Relaxed structures from a DFT study of Rh on Si's site at the Lomer edge dislocation in Si (Fd-3m)

They can include metastable forms and reference structures, such as a clean host or a free molecule. Learned potentials proposed many of the starting structures, and made any amorphous part.

The defect in the dipole's cell (RhSi559, charge +1), relaxed in r2SCAN:
560
Lattice="19.118 -19.3038 -1.9265 19.1181 19.3038 1.9234 0 0 15.3992" pbc="T T T"
Si 19.194 -17.249 -0.002
Si 21.209 -15.864 -0.002
Si 17.381 -15.843 -0.003
Si 15.894 -11.677 -0.002
Si 19.627 -11.735 -0.002
Si 23.467 -11.727 -0.002
Si 12.123 -11.561 -0.003
Si 25.447 -10.363 -0.002
Si 10.192 -10.293 0.001
Si 14.048 -10.292 -0.001
Si 17.783 -10.311 -0.002
Si 21.549 -10.339 -0.002
Si 8.271 -6.471 0
Si 12.112 -6.47 0
Si 15.825 -6.301 -0.002
Si 19.539 -6.173 -0.002
Si 23.406 -6.152 -0.002
Si 27.361 -6.033 -0.002
Si 31.285 -6.047 -0.002
Si 10.193 -5.233 0
Si 6.489 -5.019 0
Si 13.897 -5.016 -0.001
Si 17.582 -4.803 -0.001
Si 21.408 -4.783 -0.001
Si 25.302 -4.73 -0.002
Si 33.343 -4.744 -0.003
Si 29.334 -4.583 -0.002
Si 9 -1.239 0
Si 11.38 -1.239 0
Si 5.409 -0.761 0
Si 14.973 -0.756 -0.001
Si 1.54 -0.707 -0.001
Si 18.859 -0.681 -0.001
Si 26.726 -0.702 0.005
Si 35.903 -0.669 -0.004
Si 31.959 -0.555 -0.003
Si 22.863 -0.479 -0.001
Si 24.021 2.073 1.759
Si 18.845 -18.592 1.923
Si 17.576 -14.486 1.922
Si 21.392 -14.493 1.922
Si 19.527 -13.104 1.923
Si 23.391 -13.13 1.923
Si 15.822 -12.991 1.923
Si 10.191 -9.014 1.925
Si 14.048 -9.008 1.924
Si 17.786 -8.972 1.922
Si 21.553 -8.945 1.922
Si 25.45 -8.928 1.923
Si 29.314 -8.927 1.923
Si 8.261 -7.745 1.925
Si 12.125 -7.744 1.926
Si 15.894 -7.615 1.924
Si 23.472 -7.559 1.921
Si 19.633 -7.546 1.921
Si 27.38 -7.481 1.923
Si 10.193 -3.989 1.925
Si 6.584 -3.718 1.925
Si 13.802 -3.716 1.924
Si 17.394 -3.444 1.92
Si 21.25 -3.38 1.899
Si 25.196 -3.333 1.925
Si 33.474 -3.347 1.923
Si 29.358 -3.15 1.946
Si 8.505 -2.473 1.925
Si 11.881 -2.471 1.925
Si 4.986 -2.094 1.925
Si 15.403 -2.089 1.923
Si 19.21 -2.033 1.916
Si 23.117 -1.959 1.889
Si 27.144 -1.955 1.936
Si 35.572 -2.023 1.922
Si 31.579 -1.907 1.925
Si 7.933 1.9 1.924
Si 12.438 1.9 1.924
Si 3.934 2.025 1.924
Si 16.434 2.029 1.923
Si 20.286 2.076 1.917
Si 34.513 2.095 1.92
Si 27.605 2.44 1.896
Si 30.992 2.472 1.917
Si 10.185 3.115 1.925
Si 6.038 3.348 1.924
Si 14.331 3.347 1.925
Si 18.273 3.446 1.927
Si 22.098 3.483 1.923
Si 25.666 3.671 1.884
Si 32.915 3.72 1.92
Si 29.288 3.971 1.912
Si 8.254 7.487 1.925
Si 12.127 7.485 1.924
Si 16.033 7.571 1.925
Si 19.871 7.568 1.927
Si 23.609 7.62 1.921
Si 27.377 7.742 1.922
Si 10.192 8.928 1.925
Si 14.056 8.934 1.924
Si 17.95 8.96 1.926
Si 21.722 8.984 1.924
Si 25.455 9.009 1.923
Si 23.681 12.995 1.924
Si 16.115 13.134 1.924
Si 19.978 13.109 1.924
Si 18.114 14.497 1.924
Si 21.928 14.49 1.924
Si 19.196 -17.249 3.848
Si 21.211 -15.864 3.847
Si 17.384 -15.842 3.847
Si 15.894 -11.678 3.847
Si 19.626 -11.735 3.847
Si 23.466 -11.727 3.848
Si 12.12 -11.565 3.845
Si 25.446 -10.363 3.848
Si 14.045 -10.295 3.848
Si 17.783 -10.311 3.847
Si 21.549 -10.338 3.847
Si 15.826 -6.301 3.847
Si 19.544 -6.166 3.838
Si 23.401 -6.155 3.846
Si 27.359 -6.037 3.85
Si 13.897 -5.017 3.849
Si 17.583 -4.801 3.845
Si 21.415 -4.768 3.83
Si 25.297 -4.737 3.844
Si 33.341 -4.744 3.849
Si 9 -1.238 3.849
Si 11.381 -1.239 3.85
Si 5.409 -0.761 3.85
Si 14.971 -0.758 3.847
Si 1.54 -0.707 3.849
Si 18.847 -0.697 3.843
Si 22.728 -0.657 3.835
Si 35.903 -0.668 3.846
Si 26.67 -0.56 3.816
Si 31.961 -0.549 3.846
Si 7.541 0.55 3.849
Si 12.838 0.551 3.849
Si 3.6 0.672 3.849
Si 16.783 0.675 3.847
Si 20.664 0.723 3.837
Si 24.535 0.775 3.757
Si 34.092 0.764 3.846
Si 28.117 1.237 3.837
Si 30.499 1.238 3.843
Si 10.188 4.576 3.849
Si 6.165 4.746 3.849
Si 14.211 4.744 3.85
Si 25.593 4.985 3.821
Si 33.014 5.02 3.845
Si 29.303 5.221 3.836
Si 8.227 6.04 3.849
Si 12.15 6.038 3.85
Si 23.682 6.299 3.842
Si 27.378 6.448 3.834
Si 31.225 6.463 3.843
Si 21.723 10.319 3.849
Si 25.454 10.293 3.848
Si 19.879 11.742 3.849
Si 23.612 11.683 3.849
Si 22.12 15.846 3.849
Si 18.296 15.868 3.849
Si 20.309 17.253 3.848
Si 8.271 -6.471 3.85
Si 12.112 -6.471 3.851
Si 31.289 -6.053 3.858
Si 10.193 -5.234 3.85
Si 6.489 -5.019 3.851
Si 29.337 -4.599 3.86
Si 18.101 4.812 3.852
Si 21.913 4.822 3.853
Si 16.103 6.17 3.851
Si 19.967 6.2 3.852
Si 17.955 10.349 3.851
Si 14.06 10.366 3.85
Si 16.038 11.734 3.85
Si 12.137 11.815 3.851
Si 24.109 2.084 5.736
Si 18.844 -18.592 5.772
Si 17.577 -14.486 5.772
Si 21.392 -14.492 5.772
Si 19.527 -13.103 5.772
Si 23.391 -13.13 5.773
Si 15.824 -12.991 5.774
Si 10.185 -9.024 5.773
Si 14.046 -9.01 5.773
Si 17.787 -8.969 5.769
Si 21.551 -8.945 5.772
Si 25.447 -8.928 5.773
Si 29.313 -8.927 5.774
Si 12.119 -7.751 5.774
Si 8.261 -7.748 5.774
Si 15.892 -7.616 5.772
Si 23.468 -7.559 5.772
Si 19.634 -7.54 5.767
Si 27.377 -7.482 5.774
Si 10.191 -3.988 5.774
Si 6.583 -3.717 5.775
Si 13.8 -3.715 5.773
Si 17.386 -3.446 5.77
Si 21.221 -3.416 5.768
Si 25.168 -3.338 5.769
Si 33.463 -3.343 5.772
Si 29.316 -3.116 5.769
Si 8.503 -2.472 5.774
Si 11.879 -2.471 5.775
Si 4.984 -2.093 5.775
Si 15.399 -2.088 5.773
Si 19.202 -2.038 5.77
Si 23.07 -2.003 5.766
Si 35.567 -2.02 5.771
Si 27.06 -1.889 5.762
Si 31.567 -1.897 5.771
Si 7.935 1.9 5.774
Si 12.444 1.899 5.774
Si 3.935 2.025 5.774
Si 16.446 2.024 5.773
Si 20.309 2.052 5.769
Si 34.518 2.097 5.77
Si 27.622 2.466 5.766
Si 30.999 2.471 5.769
Si 10.188 3.115 5.774
Si 6.039 3.348 5.774
Si 14.341 3.345 5.774
Si 18.294 3.437 5.773
Si 22.128 3.456 5.767
Si 25.703 3.714 5.765
Si 32.919 3.72 5.771
Si 29.309 3.986 5.768
Si 8.254 7.487 5.775
Si 12.128 7.484 5.775
Si 16.035 7.57 5.776
Si 19.874 7.563 5.777
Si 23.613 7.613 5.769
Si 27.369 7.726 5.763
Si 10.193 8.928 5.775
Si 14.057 8.933 5.776
Si 17.953 8.957 5.776
Si 21.725 8.979 5.772
Si 25.456 9.005 5.771
Si 29.304 9.001 5.768
Si 23.681 12.995 5.774
Si 16.114 13.136 5.775
Si 19.978 13.109 5.775
Si 18.114 14.497 5.774
Si 21.928 14.49 5.774
Si 19.196 -17.249 7.697
Si 21.21 -15.864 7.697
Si 17.384 -15.842 7.697
Si 15.895 -11.675 7.698
Si 19.625 -11.734 7.698
Si 23.465 -11.727 7.698
Si 12.12 -11.565 7.701
Si 25.445 -10.363 7.698
Si 14.046 -10.294 7.7
Si 17.785 -10.305 7.698
Si 21.547 -10.337 7.698
Si 8.271 -6.471 7.698
Si 12.11 -6.472 7.696
Si 15.824 -6.301 7.697
Si 19.534 -6.177 7.697
Si 23.398 -6.157 7.698
Si 27.352 -6.032 7.698
Si 31.276 -6.038 7.697
Si 10.192 -5.233 7.699
Si 6.489 -5.019 7.699
Si 13.895 -5.017 7.697
Si 17.58 -4.802 7.697
Si 21.402 -4.787 7.698
Si 25.292 -4.731 7.698
Si 33.337 -4.741 7.696
Si 29.315 -4.571 7.697
Si 8.999 -1.239 7.699
Si 11.38 -1.239 7.699
Si 5.409 -0.761 7.699
Si 14.971 -0.758 7.698
Si 1.539 -0.707 7.699
Si 18.845 -0.701 7.698
Si 22.725 -0.662 7.697
Si 35.902 -0.667 7.696
Si 26.666 -0.552 7.698
Si 31.959 -0.549 7.697
Si 7.541 0.55 7.699
Si 12.838 0.551 7.699
Si 3.599 0.672 7.699
Si 16.784 0.674 7.699
Si 20.665 0.715 7.698
Si 24.538 0.766 7.697
Si 34.092 0.764 7.696
Si 28.12 1.241 7.697
Si 30.501 1.241 7.697
Si 10.19 4.576 7.699
Si 6.166 4.746 7.699
Si 14.215 4.742 7.699
Si 18.11 4.804 7.699
Si 21.929 4.805 7.698
Si 25.602 5.009 7.697
Si 33.016 5.02 7.697
Si 29.308 5.227 7.697
Si 8.227 6.04 7.699
Si 12.153 6.036 7.699
Si 16.11 6.165 7.699
Si 19.978 6.19 7.698
Si 23.683 6.305 7.698
Si 27.388 6.462 7.697
Si 31.23 6.467 7.697
Si 17.954 10.35 7.699
Si 21.726 10.315 7.699
Si 25.455 10.288 7.697
Si 14.061 10.364 7.703
Si 16.037 11.734 7.699
Si 19.881 11.739 7.699
Si 23.613 11.68 7.698
Si 12.138 11.811 7.705
Si 22.118 15.847 7.698
Si 18.292 15.869 7.698
Si 20.307 17.254 7.697
Si 18.844 -18.592 9.622
Si 17.575 -14.486 9.622
Si 21.39 -14.493 9.622
Si 19.525 -13.103 9.622
Si 23.39 -13.13 9.622
Si 15.822 -12.99 9.623
Si 10.191 -9.014 9.621
Si 14.049 -9.007 9.623
Si 17.789 -8.968 9.625
Si 21.551 -8.945 9.623
Si 25.448 -8.928 9.623
Si 29.312 -8.927 9.62
Si 8.261 -7.745 9.623
Si 12.125 -7.744 9.623
Si 15.895 -7.613 9.624
Si 23.469 -7.558 9.624
Si 19.636 -7.539 9.629
Si 27.377 -7.482 9.621
Si 10.19 -3.989 9.624
Si 6.583 -3.718 9.624
Si 13.798 -3.717 9.622
Si 17.385 -3.447 9.623
Si 21.22 -3.417 9.627
Si 25.168 -3.338 9.626
Si 33.464 -3.344 9.622
Si 29.316 -3.116 9.625
Si 8.503 -2.472 9.624
Si 11.878 -2.472 9.624
Si 4.984 -2.094 9.624
Si 15.398 -2.089 9.624
Si 19.202 -2.038 9.627
Si 23.069 -2.003 9.629
Si 35.567 -2.021 9.62
Si 27.06 -1.889 9.635
Si 31.567 -1.898 9.622
Si 7.935 1.9 9.624
Si 12.443 1.899 9.624
Si 3.935 2.025 9.624
Si 16.446 2.024 9.625
Si 20.308 2.052 9.626
Si 34.518 2.096 9.621
Si 27.621 2.467 9.627
Si 30.998 2.47 9.625
Si 10.188 3.115 9.624
Si 6.039 3.348 9.624
Si 14.34 3.345 9.625
Si 18.293 3.437 9.625
Si 22.127 3.457 9.629
Si 25.703 3.714 9.629
Si 32.918 3.718 9.622
Si 29.309 3.986 9.626
Si 8.253 7.487 9.624
Si 12.128 7.483 9.623
Si 16.036 7.567 9.622
Si 19.873 7.565 9.618
Si 23.613 7.613 9.627
Si 27.37 7.727 9.629
Si 10.192 8.927 9.624
Si 14.059 8.928 9.623
Si 17.952 8.958 9.62
Si 21.725 8.979 9.625
Si 25.457 9.005 9.624
Si 29.304 9.002 9.625
Si 23.681 12.995 9.622
Si 16.111 13.137 9.623
Si 19.977 13.109 9.622
Si 18.111 14.498 9.622
Si 21.927 14.49 9.622
Si 24.108 2.084 9.658
Si 19.193 -17.249 11.548
Si 21.208 -15.864 11.547
Si 17.379 -15.843 11.547
Si 15.894 -11.676 11.547
Si 19.626 -11.735 11.547
Si 23.466 -11.727 11.547
Si 12.123 -11.561 11.548
Si 25.446 -10.363 11.548
Si 10.192 -10.293 11.546
Si 14.048 -10.292 11.548
Si 17.783 -10.31 11.548
Si 21.549 -10.338 11.548
Si 8.271 -6.471 11.549
Si 12.113 -6.47 11.548
Si 15.827 -6.3 11.548
Si 23.401 -6.154 11.55
Si 31.288 -6.053 11.537
Si 27.358 -6.037 11.546
Si 10.193 -5.233 11.549
Si 6.489 -5.019 11.549
Si 13.898 -5.016 11.549
Si 33.342 -4.744 11.545
Si 29.336 -4.598 11.535
Si 9 -1.239 11.549
Si 11.381 -1.24 11.55
Si 5.409 -0.761 11.549
Si 14.97 -0.759 11.549
Si 1.539 -0.707 11.549
Si 35.902 -0.668 11.546
Si 31.96 -0.55 11.547
Si 7.541 0.55 11.549
Si 12.837 0.551 11.55
Si 3.599 0.672 11.549
Si 34.091 0.763 11.545
Si 10.188 4.576 11.549
Si 6.164 4.746 11.549
Si 14.211 4.743 11.549
Si 18.101 4.811 11.547
Si 21.909 4.827 11.539
Si 33.013 5.02 11.546
Si 8.226 6.04 11.549
Si 12.15 6.037 11.548
Si 16.103 6.168 11.547
Si 19.964 6.202 11.543
Si 17.954 10.349 11.545
Si 21.723 10.32 11.548
Si 25.455 10.293 11.547
Si 14.061 10.364 11.544
Si 16.037 11.734 11.546
Si 19.879 11.741 11.547
Si 23.612 11.682 11.547
Si 12.137 11.811 11.542
Si 22.118 15.847 11.548
Si 18.292 15.869 11.547
Si 20.306 17.253 11.547
Si 19.545 -6.165 11.557
Si 17.583 -4.8 11.551
Si 21.416 -4.767 11.566
Si 25.297 -4.736 11.552
Si 18.846 -0.697 11.553
Si 22.726 -0.657 11.56
Si 26.668 -0.56 11.581
Si 16.782 0.675 11.552
Si 20.663 0.723 11.56
Si 24.532 0.775 11.636
Si 28.115 1.238 11.557
Si 30.497 1.237 11.55
Si 25.593 4.986 11.571
Si 29.302 5.22 11.557
Si 23.682 6.3 11.555
Si 27.378 6.45 11.558
Si 31.224 6.463 11.551
Si 18.844 -18.593 13.472
Si 17.576 -14.487 13.472
Si 21.391 -14.493 13.472
Si 19.526 -13.104 13.472
Si 23.391 -13.13 13.472
Si 15.823 -12.99 13.472
Si 10.19 -9.014 13.473
Si 14.048 -9.007 13.473
Si 17.786 -8.972 13.472
Si 21.553 -8.945 13.473
Si 25.45 -8.928 13.473
Si 29.314 -8.927 13.472
Si 8.261 -7.745 13.474
Si 12.124 -7.744 13.474
Si 15.894 -7.614 13.474
Si 23.472 -7.558 13.474
Si 19.633 -7.546 13.474
Si 27.38 -7.481 13.473
Si 10.193 -3.989 13.474
Si 6.584 -3.718 13.474
Si 13.802 -3.715 13.473
Si 17.394 -3.443 13.474
Si 21.249 -3.379 13.497
Si 25.196 -3.332 13.471
Si 33.474 -3.348 13.471
Si 29.357 -3.148 13.45
Si 8.505 -2.473 13.474
Si 11.88 -2.471 13.475
Si 4.986 -2.094 13.474
Si 15.403 -2.088 13.475
Si 19.21 -2.032 13.482
Si 23.118 -1.958 13.507
Si 27.142 -1.95 13.466
Si 35.572 -2.023 13.471
Si 31.58 -1.908 13.468
Si 7.933 1.9 13.474
Si 12.437 1.9 13.474
Si 3.933 2.025 13.474
Si 16.433 2.029 13.474
Si 20.284 2.076 13.478
Si 34.512 2.095 13.471
Si 27.601 2.439 13.498
Si 30.99 2.472 13.475
Si 10.185 3.115 13.474
Si 6.037 3.348 13.473
Si 14.33 3.347 13.474
Si 18.271 3.444 13.472
Si 22.09 3.49 13.469
Si 25.664 3.672 13.509
Si 32.913 3.72 13.471
Si 29.285 3.969 13.482
Si 8.253 7.487 13.474
Si 12.127 7.485 13.473
Si 16.033 7.571 13.472
Si 19.87 7.569 13.47
Si 23.609 7.621 13.474
Si 27.377 7.742 13.47
Si 10.192 8.928 13.473
Si 14.055 8.934 13.472
Si 17.95 8.96 13.471
Si 21.722 8.984 13.473
Si 25.455 9.01 13.472
Si 23.681 12.996 13.472
Si 16.114 13.134 13.471
Si 19.977 13.109 13.472
Si 18.113 14.497 13.472
Si 21.927 14.49 13.473
Si 24.009 2.085 13.625
Si 7.541 0.55 15.399
Si 12.836 0.551 15.399
Si 3.6 0.672 15.399
Si 16.781 0.679 15.399
Si 20.677 0.738 15.398
Rh 24.73 0.768 15.385
Si 34.09 0.76 15.396
Si 28.103 1.158 15.398
Si 30.501 1.234 15.396
Si 10.187 4.576 15.399
Si 6.165 4.746 15.398
Si 14.208 4.745 15.399
Si 18.098 4.814 15.398
Si 21.901 4.836 15.397
Si 25.608 5.024 15.396
Si 33.015 5.021 15.395
Si 29.306 5.228 15.396
Si 8.226 6.04 15.399
Si 12.148 6.038 15.398
Si 16.1 6.171 15.398
Si 19.959 6.209 15.398
Si 23.678 6.307 15.398
Si 27.392 6.473 15.396
Si 31.228 6.467 15.396
Si 17.954 10.348 15.398
Si 21.723 10.32 15.398
Si 25.454 10.293 15.397
Si 14.06 10.366 15.397
Si 16.038 11.734 15.397
Si 19.878 11.742 15.398
Si 23.612 11.683 15.398
Si 12.136 11.815 15.396
Si 22.12 15.846 15.398
Si 18.296 15.868 15.398
Si 20.309 17.253 15.397
